Relaxed structures: Fm-3m Co(100) on I4/mmm TiAl3(001)

5 cells of Co(100) on 2 of TiAl3(001), with [031] along [110]; the film is strained by −2.5% and −2.5% in the plane and +2.8% along its normal. The learned potential PET-MAD placed the film on the substrate, for up to three pairs of terminations. DFT then relaxed up to 6 Å on each side of the interface, with the rest of the substrate held and the rest of the film rigid, and the same atoms of each slab alone.

The interface (Al18Co35Ti6), relaxed in r2SCAN+rVV10:
59
Lattice="3.8156 3.8156 0 -3.8156 3.8156 0 0 0 38.4" pbc="T T F"
Al 0 1.908 7.535
Al -1.91 3.818 7.534
Al 1.906 3.818 7.534
Al 0 5.724 7.535
Al -1.908 1.908 9.633
Al 1.907 1.908 9.633
Ti -3.815 3.814 9.574
Ti 0.001 3.814 9.574
Al 0 1.907 11.72
Al -1.909 3.816 11.72
Al 1.907 3.816 11.72
Al 0 5.723 11.72
Al 0 0.014 13.837
Al -0.003 3.799 13.837
Ti -1.894 5.722 13.82
Ti 1.891 5.723 13.821
Al -0.001 1.906 15.855
Al -0.003 5.723 15.866
Al -1.909 3.813 15.989
Al 1.906 3.815 15.967
Ti -0.005 0.444 18.144
Ti -0.002 3.366 18.145
Al 1.428 5.676 18.153
Al -1.437 5.765 18.152
Co 1.902 3.813 20.038
Co 1.116 1.516 20.148
Co -1.127 2.296 20.149
Co -0.388 4.62 20.153
Co 0.376 6.823 20.153
Co -0.383 0.75 21.892
Co 0.37 3.061 21.892
Co -1.914 3.813 21.905
Co 1.152 5.323 21.93
Co -1.164 6.12 21.93
Co 1.135 1.525 23.7
Co -1.147 2.286 23.7
Co 1.901 3.813 23.705
Co -0.39 4.578 23.701
Co 0.377 6.865 23.701
Co -0.388 0.761 25.508
Co 0.375 3.05 25.508
Co -1.914 3.814 25.508
Co 1.138 5.34 25.508
Co -1.151 6.103 25.508
Co 1.138 1.524 27.308
Co -1.151 2.287 27.308
Co 1.901 3.813 27.308
Co -0.388 4.577 27.308
Co 0.375 6.866 27.308
Co -0.388 0.761 29.108
Co 0.375 3.05 29.108
Co -1.914 3.814 29.108
Co 1.138 5.34 29.108
Co -1.151 6.103 29.108
Co 1.138 1.524 30.909
Co -1.151 2.287 30.909
Co 1.901 3.813 30.909
Co -0.388 4.577 30.909
Co 0.375 6.866 30.909

The strained slab of Fm-3m Co(100) alone (Co35), relaxed in r2SCAN+rVV10:
35
Lattice="3.8156 3.8156 0 -3.8156 3.8156 0 0 0 24" pbc="T T F"
Co 1.136 1.525 6.635
Co -1.154 2.288 6.635
Co 1.899 3.814 6.635
Co -0.391 4.578 6.635
Co 0.372 6.867 6.635
Co -0.391 0.762 8.384
Co 0.372 3.051 8.384
Co -1.917 3.815 8.384
Co 1.136 5.341 8.384
Co -1.154 6.104 8.384
Co 1.136 1.525 10.201
Co -1.154 2.288 10.201
Co 1.899 3.815 10.201
Co -0.391 4.578 10.201
Co 0.373 6.867 10.201
Co -0.391 0.762 12
Co 0.372 3.051 12
Co -1.917 3.815 12
Co 1.136 5.341 12
Co -1.154 6.104 12
Co 1.136 1.525 13.8
Co -1.154 2.288 13.8
Co 1.899 3.814 13.8
Co -0.391 4.578 13.8
Co 0.373 6.867 13.8
Co -0.391 0.762 15.601
Co 0.372 3.051 15.601
Co -1.917 3.815 15.601
Co 1.136 5.341 15.601
Co -1.154 6.104 15.601
Co 1.136 1.525 17.401
Co -1.154 2.288 17.401
Co 1.899 3.814 17.401
Co -0.391 4.578 17.401
Co 0.373 6.867 17.401

The interface (Al18Co35Ti6), relaxed in r2SCAN+rVV10:
59
Lattice="3.8156 3.8156 0 -3.8156 3.8156 0 0 0 38.4" pbc="T T F"
Al -0.002 3.811 7.53
Al -0.002 7.627 7.53
Ti -1.91 5.718 7.635
Ti 1.906 5.718 7.635
Al -0.001 1.909 9.68
Al -1.911 3.814 9.679
Al 1.904 3.814 9.679
Al -0.001 5.724 9.68
Al 1.906 1.908 11.818
Al 1.906 5.723 11.818
Ti 0 0 11.882
Ti 0 3.816 11.882
Al 0.001 1.896 13.963
Al -1.896 3.814 13.963
Al 1.898 3.814 13.964
Al 0 5.732 13.963
Al -3.813 3.813 15.938
Al 0.001 3.813 15.939
Ti -1.906 5.721 16.134
Ti 1.91 5.72 16.141
Al -0.016 2.353 18.21
Al -2.353 3.79 18.209
Al 2.363 3.831 18.211
Al 0.025 5.269 18.21
Co 1.913 5.715 19.981
Co 0.403 1.087 20.19
Co 1.101 3.41 20.191
Co -1.088 4.204 20.19
Co -0.391 6.529 20.191
Co -0.39 2.641 21.933
Co -2.643 3.411 21.932
Co 2.656 4.203 21.933
Co 0.403 4.973 21.933
Co -1.901 5.714 21.925
Co 0.391 1.131 23.716
Co 1.147 3.423 23.716
Co -1.134 4.19 23.716
Co 1.915 5.714 23.727
Co -0.377 6.482 23.716
Co -0.375 2.662 25.523
Co -2.664 3.425 25.523
Co 2.678 4.188 25.523
Co 0.388 4.951 25.523
Co -1.901 5.714 25.523
Co 0.388 1.135 27.323
Co 1.151 3.425 27.323
Co -1.138 4.188 27.323
Co 1.915 5.714 27.323
Co -0.375 6.477 27.323
Co -0.375 2.662 29.124
Co -2.664 3.425 29.124
Co 2.678 4.188 29.124
Co 0.388 4.951 29.124
Co -1.901 5.714 29.124
Co 0.388 1.135 30.924
Co 1.151 3.425 30.924
Co -1.138 4.188 30.924
Co 1.915 5.714 30.924
Co -0.375 6.477 30.924
